Relaxed structures from a DFT study of Cu on Ru's site at the prismatic ⟨a⟩ edge dislocation in Ru (P63/mmc)

They can include metastable forms and reference structures, such as a clean host or a free molecule. Learned potentials proposed many of the starting structures, and made any amorphous part.

The defect in the dipole's cell (CuRu647), relaxed in PBEsol with the first 422 atoms held:
648
Lattice="36.5623 0 0 1.2785 27.9945 0 0 0 8.4954" pbc="T T T"
Ru 33.139 1.44 0.001
Ru 16.396 1.511 0.001
Ru 13.59 1.647 0.001
Ru 35.95 1.571 0.001
Ru 2.203 1.706 0.001
Ru 5.069 1.844 0.001
Ru 10.767 1.772 0.001
Ru 7.897 1.909 0.001
Ru 20.654 3.629 0.001
Ru 28.887 3.576 0.001
Ru 17.89 3.741 0.001
Ru 31.65 3.666 0.001
Ru 34.426 3.784 0.001
Ru 0.657 3.914 0.001
Ru 15.121 3.865 0.001
Ru 12.313 3.998 0.001
Ru 3.474 4.056 0.001
Ru 9.509 4.143 0.001
Ru 6.395 4.243 0.001
Ru 22.066 5.915 0.001
Ru 24.777 5.869 0.001
Ru 27.488 5.876 0.001
Ru 30.207 5.932 0.001
Ru 19.352 6 0.001
Ru 32.933 6.026 0.001
Ru 16.627 6.112 0.001
Ru 35.669 6.143 0.001
Ru 13.882 6.231 0.001
Ru 1.887 6.271 0.001
Ru 4.671 6.44 0
Ru 8.126 6.424 0.002
Ru 11.076 6.373 0.001
Ru 23.445 8.224 0.001
Ru 26.122 8.202 0.002
Ru 28.802 8.229 0.001
Ru 20.774 8.295 0.001
Ru 31.477 8.304 0.001
Ru 18.115 8.397 0.001
Ru 34.137 8.417 0.001
Ru 15.479 8.521 0.001
Ru 36.764 8.554 0.001
Ru 2.775 8.739 0.001
Ru 12.884 8.674 0.001
Ru 5.314 8.927 0
Ru 10.343 8.872 0.001
Ru 7.816 8.973 0
Ru 24.787 10.545 0.002
Ru 27.44 10.544 0.001
Ru 22.142 10.601 0.001
Ru 30.089 10.6 0.002
Ru 19.509 10.702 0.001
Ru 32.725 10.705 0.001
Ru 16.89 10.828 0.001
Ru 35.343 10.842 0.001
Ru 1.378 11.002 0.001
Ru 14.286 10.968 0.001
Ru 11.699 11.111 0
Ru 3.963 11.15 0
Ru 9.12 11.232 0
Ru 6.54 11.268 0
Ru 18.256 13.143 0.001
Ru 33.964 13.14 0.001
Ru 15.657 13.281 0.001
Ru 36.562 13.297 0.001
Ru 2.6 13.446 0.001
Ru 13.059 13.422 0.001
Ru 10.453 13.534 0
Ru 5.211 13.555 0
Ru 7.834 13.588 0
Ru 17.01 15.596 0.001
Ru 35.2 15.591 0.001
Ru 1.245 15.732 0.001
Ru 14.404 15.726 0.001
Ru 3.868 15.844 0.001
Ru 11.784 15.834 0.001
Ru 6.508 15.903 0
Ru 9.151 15.898 0
Ru 15.769 18.034 0.001
Ru 36.43 18.025 0.001
Ru 2.503 18.141 0.001
Ru 13.133 18.141 0.001
Ru 5.159 18.216 0.001
Ru 7.822 18.243 0
Ru 10.483 18.217 0.001
Ru 1.092 20.422 0.001
Ru 14.523 20.439 0.001
Ru 3.776 20.514 0.001
Ru 11.845 20.524 0.001
Ru 6.469 20.566 0.001
Ru 9.158 20.57 0.001
Ru 2.343 22.786 0.001
Ru 13.249 22.813 0.001
Ru 5.077 22.868 0.001
Ru 7.804 22.904 0.001
Ru 10.526 22.884 0.001
Ru 37.432 25.022 0.001
Ru 3.651 25.136 0.001
Ru 14.694 25.067 0.001
Ru 6.417 25.216 0.001
Ru 9.171 25.229 0.001
Ru 11.925 25.176 0.001
Ru 35.924 27.229 0.001
Ru 16.175 27.292 0.001
Ru 2.173 27.36 0.001
Ru 13.38 27.418 0.001
Ru 4.981 27.483 0.001
Ru 10.567 27.534 0.001
Ru 7.786 27.562 0.001
Ru 14.957 0.839 2.125
Ru 34.579 0.771 2.125
Ru 0.827 0.902 2.125
Ru 3.659 1.037 2.125
Ru 12.157 0.965 2.125
Ru 6.496 1.134 2.125
Ru 9.307 1.102 2.125
Ru 19.245 2.928 2.125
Ru 30.288 2.863 2.125
Ru 16.472 3.05 2.125
Ru 33.07 2.978 2.125
Ru 35.86 3.106 2.125
Ru 2.108 3.243 2.125
Ru 13.678 3.187 2.125
Ru 10.872 3.315 2.124
Ru 4.968 3.399 2.125
Ru 7.934 3.515 2.124
Ru 23.413 5.112 2.125
Ru 26.134 5.093 2.125
Ru 28.861 5.13 2.125
Ru 20.689 5.183 2.125
Ru 31.595 5.213 2.125
Ru 17.957 5.288 2.125
Ru 34.339 5.323 2.125
Ru 0.541 5.446 2.125
Ru 15.217 5.404 2.125
Ru 12.43 5.527 2.125
Ru 3.346 5.568 2.125
Ru 6.318 5.638 2.125
Ru 9.603 5.611 2.124
Ru 24.779 7.427 2.125
Ru 27.469 7.432 2.125
Ru 22.092 7.472 2.125
Ru 30.161 7.484 2.125
Ru 19.414 7.556 2.125
Ru 32.845 7.577 2.125
Ru 16.748 7.666 2.125
Ru 35.508 7.695 2.125
Ru 1.57 7.84 2.125
Ru 14.112 7.795 2.125
Ru 4.108 8.04 2.125
Ru 6.596 8.019 2.122
Ru 11.534 7.96 2.124
Ru 9.025 8.075 2.125
Ru 23.453 9.779 2.125
Ru 26.115 9.755 2.125
Ru 28.778 9.782 2.125
Ru 20.803 9.855 2.125
Ru 31.433 9.858 2.125
Ru 18.169 9.961 2.125
Ru 34.069 9.974 2.125
Ru 15.552 10.085 2.125
Ru 36.681 10.11 2.125
Ru 12.957 10.219 2.124
Ru 2.706 10.267 2.124
Ru 5.28 10.43 2.124
Ru 10.38 10.374 2.124
Ru 7.823 10.495 2.124
Ru 19.533 12.269 2.125
Ru 32.691 12.267 2.125
Ru 16.926 12.399 2.125
Ru 35.298 12.409 2.125
Ru 14.328 12.541 2.125
Ru 1.331 12.571 2.125
Ru 3.927 12.704 2.124
Ru 11.735 12.678 2.124
Ru 6.529 12.803 2.124
Ru 9.135 12.777 2.124
Ru 15.679 14.852 2.125
Ru 36.534 14.86 2.125
Ru 2.579 14.997 2.124
Ru 13.073 14.981 2.124
Ru 5.198 15.096 2.124
Ru 7.83 15.126 2.124
Ru 10.457 15.081 2.124
Ru 1.212 17.295 2.125
Ru 14.427 17.294 2.125
Ru 3.847 17.399 2.124
Ru 11.796 17.395 2.124
Ru 6.497 17.454 2.124
Ru 9.149 17.451 2.124
Ru 2.46 19.695 2.125
Ru 13.163 19.7 2.124
Ru 5.136 19.769 2.124
Ru 7.815 19.795 2.124
Ru 10.493 19.772 2.124
Ru 1.005 21.973 2.125
Ru 14.585 21.995 2.125
Ru 3.73 22.066 2.125
Ru 6.45 22.121 2.124
Ru 9.16 22.127 2.124
Ru 11.872 22.081 2.124
Ru 2.289 24.333 2.125
Ru 5.052 24.422 2.124
Ru 10.537 24.442 2.125
Ru 13.284 24.367 2.125
Ru 7.796 24.463 2.124
Ru 14.748 26.611 2.125
Ru 37.363 26.559 2.125
Ru 3.606 26.682 2.125
Ru 11.949 26.733 2.125
Ru 6.4 26.777 2.125
Ru 9.174 26.795 2.124
Ru 33.139 1.44 4.249
Ru 16.396 1.511 4.249
Ru 13.59 1.647 4.249
Ru 35.95 1.571 4.249
Ru 2.203 1.706 4.249
Ru 5.069 1.844 4.248
Ru 10.767 1.772 4.249
Ru 7.897 1.909 4.248
Ru 20.654 3.629 4.249
Ru 28.887 3.576 4.249
Ru 17.89 3.741 4.249
Ru 31.65 3.666 4.249
Ru 34.426 3.784 4.249
Ru 0.657 3.914 4.249
Ru 15.121 3.864 4.249
Ru 12.313 3.998 4.249
Ru 3.474 4.056 4.248
Ru 9.509 4.143 4.249
Ru 6.395 4.243 4.249
Ru 22.066 5.915 4.249
Ru 24.777 5.869 4.249
Ru 27.488 5.876 4.249
Ru 30.207 5.932 4.249
Ru 19.352 6 4.249
Ru 32.933 6.026 4.249
Ru 16.627 6.112 4.249
Ru 35.669 6.143 4.249
Ru 13.882 6.231 4.248
Ru 1.887 6.271 4.248
Ru 4.671 6.439 4.248
Ru 8.126 6.424 4.25
Ru 11.076 6.373 4.249
Ru 23.445 8.224 4.249
Ru 26.122 8.202 4.249
Ru 28.802 8.229 4.249
Ru 20.774 8.295 4.249
Ru 31.477 8.304 4.249
Ru 18.115 8.397 4.249
Ru 34.137 8.417 4.249
Ru 15.479 8.521 4.249
Ru 36.764 8.554 4.249
Ru 2.775 8.739 4.248
Ru 12.884 8.674 4.248
Ru 5.314 8.927 4.248
Ru 10.343 8.872 4.249
Ru 7.816 8.973 4.247
Ru 24.787 10.545 4.249
Ru 27.44 10.544 4.249
Ru 22.142 10.601 4.249
Ru 30.089 10.6 4.249
Ru 19.509 10.702 4.249
Ru 32.725 10.705 4.249
Ru 16.89 10.828 4.249
Ru 35.343 10.842 4.249
Ru 1.378 11.002 4.248
Ru 14.286 10.968 4.249
Ru 11.699 11.111 4.248
Ru 3.963 11.15 4.248
Ru 9.12 11.232 4.248
Ru 6.54 11.268 4.248
Ru 18.256 13.143 4.249
Ru 33.964 13.14 4.249
Ru 15.657 13.281 4.249
Ru 36.562 13.297 4.249
Ru 2.6 13.446 4.248
Ru 13.059 13.422 4.248
Ru 10.453 13.534 4.248
Ru 5.211 13.555 4.248
Ru 7.834 13.588 4.248
Ru 17.01 15.596 4.249
Ru 35.2 15.591 4.249
Ru 1.245 15.732 4.248
Ru 14.404 15.726 4.248
Ru 3.868 15.844 4.248
Ru 11.784 15.834 4.248
Ru 6.508 15.903 4.248
Ru 9.151 15.898 4.248
Ru 15.769 18.034 4.249
Ru 36.43 18.025 4.249
Ru 2.503 18.141 4.248
Ru 13.133 18.141 4.248
Ru 5.159 18.216 4.248
Ru 7.822 18.243 4.248
Ru 10.483 18.217 4.248
Ru 1.092 20.422 4.249
Ru 14.523 20.439 4.248
Ru 3.776 20.514 4.248
Ru 11.845 20.524 4.248
Ru 6.469 20.566 4.248
Ru 9.158 20.57 4.248
Ru 2.343 22.786 4.249
Ru 13.249 22.813 4.248
Ru 5.077 22.868 4.248
Ru 7.804 22.904 4.248
Ru 10.526 22.884 4.248
Ru 37.432 25.022 4.249
Ru 3.651 25.136 4.249
Ru 14.694 25.067 4.249
Ru 6.417 25.216 4.248
Ru 9.171 25.229 4.248
Ru 11.925 25.176 4.248
Ru 35.924 27.229 4.249
Ru 16.175 27.292 4.249
Ru 2.173 27.36 4.249
Ru 13.38 27.418 4.249
Ru 4.981 27.483 4.249
Ru 10.567 27.534 4.248
Ru 7.786 27.562 4.248
Ru 14.957 0.839 6.372
Ru 34.579 0.771 6.373
Ru 0.827 0.902 6.372
Ru 3.659 1.037 6.372
Ru 12.157 0.965 6.373
Ru 6.496 1.134 6.372
Ru 9.307 1.102 6.372
Ru 19.245 2.928 6.373
Ru 30.288 2.863 6.373
Ru 16.472 3.05 6.373
Ru 33.07 2.978 6.373
Ru 35.86 3.106 6.372
Ru 2.108 3.243 6.372
Ru 13.678 3.187 6.373
Ru 10.872 3.315 6.372
Ru 4.968 3.399 6.372
Ru 7.934 3.515 6.372
Ru 23.413 5.112 6.373
Ru 26.134 5.093 6.373
Ru 28.861 5.13 6.373
Ru 20.689 5.183 6.373
Ru 31.595 5.213 6.373
Ru 17.957 5.288 6.373
Ru 34.339 5.323 6.372
Ru 0.541 5.446 6.372
Ru 15.217 5.404 6.373
Ru 12.43 5.527 6.373
Ru 3.346 5.568 6.373
Ru 6.318 5.638 6.373
Ru 9.602 5.611 6.372
Ru 24.779 7.427 6.373
Ru 27.469 7.432 6.373
Ru 22.092 7.472 6.373
Ru 30.161 7.484 6.373
Ru 19.414 7.556 6.373
Ru 32.845 7.577 6.372
Ru 16.748 7.666 6.373
Ru 35.508 7.695 6.373
Ru 1.57 7.84 6.373
Ru 14.112 7.795 6.372
Ru 4.108 8.04 6.372
Ru 6.596 8.019 6.37
Ru 11.534 7.96 6.372
Ru 9.025 8.075 6.372
Ru 23.453 9.779 6.373
Ru 26.115 9.755 6.373
Ru 28.778 9.782 6.373
Ru 20.803 9.855 6.373
Ru 31.433 9.858 6.373
Ru 18.169 9.961 6.373
Ru 34.069 9.974 6.373
Ru 15.552 10.085 6.372
Ru 36.681 10.11 6.372
Ru 12.957 10.219 6.372
Ru 2.706 10.267 6.372
Ru 5.28 10.43 6.371
Ru 10.38 10.374 6.372
Ru 7.823 10.495 6.371
Ru 19.533 12.269 6.373
Ru 32.691 12.267 6.373
Ru 16.926 12.399 6.372
Ru 35.298 12.409 6.372
Ru 14.328 12.541 6.372
Ru 1.331 12.571 6.372
Ru 3.927 12.704 6.372
Ru 11.735 12.678 6.372
Ru 6.529 12.803 6.371
Ru 9.135 12.777 6.371
Ru 15.679 14.852 6.372
Ru 36.534 14.86 6.372
Ru 2.579 14.997 6.372
Ru 13.073 14.981 6.372
Ru 5.198 15.096 6.371
Ru 7.83 15.126 6.372
Ru 10.457 15.081 6.371
Ru 1.212 17.295 6.372
Ru 14.427 17.294 6.372
Ru 3.847 17.399 6.372
Ru 11.796 17.395 6.372
Ru 6.497 17.454 6.372
Ru 9.149 17.451 6.372
Ru 2.46 19.695 6.372
Ru 13.163 19.7 6.372
Ru 5.136 19.769 6.372
Ru 7.815 19.795 6.372
Ru 10.493 19.772 6.372
Ru 1.005 21.973 6.372
Ru 14.585 21.995 6.372
Ru 3.73 22.066 6.372
Ru 6.45 22.121 6.372
Ru 9.16 22.127 6.372
Ru 11.872 22.081 6.372
Ru 2.289 24.333 6.372
Ru 5.052 24.422 6.372
Ru 10.537 24.442 6.372
Ru 13.284 24.367 6.372
Ru 7.796 24.463 6.372
Ru 14.748 26.611 6.372
Ru 37.363 26.559 6.372
Ru 3.606 26.682 6.372
Ru 11.949 26.733 6.372
Ru 6.4 26.777 6.372
Ru 9.174 26.795 6.372
Ru 21.997 1.248 0.002
Ru 24.768 1.189 0.001
Ru 27.538 1.212 0.001
Ru 30.337 1.32 0.001
Ru 19.195 1.382 0.001
Ru 23.402 3.548 0.001
Ru 26.141 3.529 0.001
Ru 23.478 12.915 0.002
Ru 26.106 12.875 0.001
Ru 28.738 12.907 0.001
Ru 20.864 13.015 0.001
Ru 31.355 13.005 0.001
Ru 24.799 15.221 0.001
Ru 27.404 15.206 0
Ru 22.2 15.322 0.001
Ru 30.007 15.304 0.001
Ru 32.602 15.431 0.001
Ru 19.608 15.45 0.001
Ru 26.104 17.505 0.006
Ru 23.552 17.624 0.001
Ru 28.649 17.586 0.002
Ru 31.228 17.738 0.001
Ru 20.972 17.769 0.001
Ru 18.381 17.908 0.001
Ru 33.815 17.889 0.001
Ru 22.379 20.025 0.005
Ru 24.896 19.96 0.019
Ru 27.322 19.983 0.005
Ru 29.826 19.964 0
Ru 19.815 20.199 0.004
Ru 32.367 20.167 0.002
Ru 17.183 20.328 0
Ru 34.994 20.303 0.001
Ru 24.279 22.327 0.003
Ru 27.763 22.305 0.001
Ru 30.635 22.434 0.002
Ru 21.481 22.469 0.005
Ru 18.708 22.59 0.001
Ru 33.424 22.555 0.001
Ru 15.976 22.709 0.001
Ru 36.169 22.677 0.002
Ru 26.035 24.399 -0.001
Ru 29.018 24.617 0.009
Ru 23.057 24.672 0.004
Ru 20.252 24.809 0.001
Ru 31.852 24.761 0.002
Ru 17.463 24.946 0.001
Ru 34.654 24.898 0.002
Ru 27.441 26.84 0.001
Ru 24.647 26.862 0.001
Ru 30.293 26.965 0.002
Ru 33.121 27.101 0.001
Ru 18.979 27.158 0.002
Ru 23.382 0.441 2.125
Ru 26.15 0.419 2.126
Ru 28.964 0.517 2.125
Ru 20.562 0.571 2.125
Ru 31.768 0.642 2.125
Ru 17.766 0.704 2.125
Ru 22.017 2.812 2.125
Ru 24.769 2.76 2.125
Ru 27.52 2.776 2.125
Ru 24.786 12.1 2.125
Ru 27.429 12.097 2.125
Ru 22.153 12.162 2.125
Ru 30.067 12.158 2.125
Ru 26.101 14.414 2.126
Ru 28.725 14.449 2.125
Ru 23.482 14.462 2.125
Ru 20.876 14.572 2.125
Ru 31.334 14.557 2.125
Ru 18.278 14.712 2.125
Ru 33.934 14.705 2.125
Ru 27.391 16.738 2.125
Ru 24.811 16.764 2.125
Ru 22.234 16.885 2.125
Ru 29.967 16.86 2.126
Ru 19.645 17.021 2.125
Ru 32.557 16.997 2.125
Ru 17.044 17.166 2.125
Ru 35.155 17.158 2.125
Ru 26.112 19.032 2.124
Ru 23.587 19.128 2.124
Ru 28.612 19.088 2.125
Ru 21.04 19.314 2.125
Ru 31.156 19.274 2.125
Ru 33.734 19.446 2.125
Ru 18.449 19.471 2.125
Ru 15.819 19.596 2.125
Ru 36.363 19.58 2.125
Ru 29.373 21.541 2.126
Ru 22.792 21.599 2.126
Ru 25.86 21.601 2.126
Ru 32.084 21.737 2.125
Ru 20.04 21.767 2.125
Ru 17.299 21.881 2.125
Ru 34.848 21.854 2.125
Ru 27.623 23.736 2.126
Ru 24.404 23.819 2.125
Ru 21.619 24 2.125
Ru 30.483 23.955 2.126
Ru 18.808 24.131 2.125
Ru 33.304 24.088 2.125
Ru 36.081 24.216 2.125
Ru 16.046 24.255 2.125
Ru 26.05 26.034 2.126
Ru 23.181 26.21 2.125
Ru 28.881 26.155 2.125
Ru 20.345 26.348 2.125
Ru 31.753 26.297 2.125
Ru 34.559 26.433 2.125
Ru 17.542 26.486 2.125
Ru 21.997 1.248 4.249
Ru 24.768 1.189 4.25
Ru 27.538 1.212 4.249
Ru 30.337 1.32 4.249
Ru 19.195 1.382 4.25
Ru 23.402 3.548 4.249
Ru 26.141 3.529 4.249
Ru 23.478 12.915 4.249
Ru 26.106 12.875 4.249
Ru 28.738 12.907 4.25
Ru 20.864 13.015 4.25
Ru 31.355 13.006 4.249
Ru 24.799 15.221 4.25
Ru 22.2 15.322 4.249
Ru 30.007 15.304 4.25
Ru 32.602 15.432 4.249
Ru 19.608 15.45 4.249
Ru 26.104 17.505 4.245
Ru 23.552 17.624 4.249
Ru 28.649 17.586 4.249
Ru 31.228 17.738 4.25
Ru 20.972 17.769 4.249
Ru 18.381 17.908 4.25
Ru 33.815 17.889 4.249
Ru 22.379 20.024 4.246
Ru 24.896 19.96 4.228
Ru 27.321 19.982 4.245
Ru 29.825 19.965 4.249
Ru 19.814 20.199 4.245
Ru 32.367 20.167 4.248
Ru 17.183 20.328 4.249
Ru 34.994 20.303 4.249
Ru 24.282 22.328 4.249
Ru 30.636 22.434 4.248
Ru 21.481 22.469 4.245
Ru 18.708 22.59 4.249
Ru 33.424 22.555 4.249
Ru 15.976 22.709 4.248
Ru 36.169 22.677 4.249
Ru 29.017 24.616 4.242
Ru 23.057 24.671 4.247
Ru 20.252 24.809 4.248
Ru 31.852 24.761 4.249
Ru 17.462 24.946 4.248
Ru 34.653 24.898 4.249
Ru 27.441 26.84 4.25
Ru 24.647 26.862 4.249
Ru 30.293 26.964 4.249
Ru 33.121 27.102 4.249
Ru 18.979 27.158 4.248
Ru 27.404 15.206 4.251
Ru 27.763 22.304 4.25
Ru 26.036 24.4 4.254
Ru 21.788 27.019 4.251
Ru 23.379 0.442 6.373
Ru 26.153 0.421 6.373
Ru 28.963 0.517 6.373
Ru 20.565 0.569 6.373
Ru 31.768 0.642 6.373
Ru 17.766 0.703 6.373
Ru 22.017 2.811 6.373
Ru 24.769 2.759 6.373
Ru 27.521 2.776 6.373
Ru 24.786 12.101 6.373
Ru 27.429 12.099 6.373
Ru 22.153 12.162 6.373
Ru 30.067 12.158 6.373
Ru 26.101 14.415 6.373
Ru 23.483 14.463 6.373
Ru 28.723 14.452 6.373
Ru 20.877 14.574 6.373
Ru 31.333 14.559 6.373
Ru 18.279 14.713 6.373
Ru 33.934 14.705 6.373
Ru 27.384 16.749 6.373
Ru 24.814 16.767 6.373
Ru 22.237 16.893 6.373
Ru 29.964 16.865 6.373
Ru 19.645 17.02 6.373
Ru 32.556 16.998 6.373
Ru 17.044 17.166 6.373
Ru 35.155 17.157 6.373
Ru 26.097 19.049 6.373
Ru 23.591 19.141 6.372
Ru 28.601 19.099 6.373
Ru 21.04 19.318 6.373
Ru 31.153 19.276 6.373
Ru 33.732 19.447 6.373
Ru 18.451 19.473 6.373
Ru 15.82 19.597 6.372
Ru 36.362 19.58 6.373
Ru 29.389 21.545 6.373
Ru 22.736 21.585 6.372
Cu 25.971 21.642 6.376
Ru 32.086 21.738 6.373
Ru 20.046 21.77 6.373
Ru 17.297 21.881 6.373
Ru 34.849 21.854 6.373
Ru 24.421 23.811 6.373
Ru 27.644 23.771 6.373
Ru 21.617 23.998 6.373
Ru 30.482 23.957 6.373
Ru 18.808 24.131 6.372
Ru 33.305 24.09 6.373
Ru 36.08 24.216 6.373
Ru 16.047 24.255 6.373
Ru 26.046 26.03 6.374
Ru 28.886 26.147 6.373
Ru 23.19 26.194 6.372
Ru 20.341 26.348 6.373
Ru 31.752 26.298 6.373
Ru 34.559 26.433 6.373
Ru 17.542 26.486 6.372
Ru 21.788 27.02 8.494
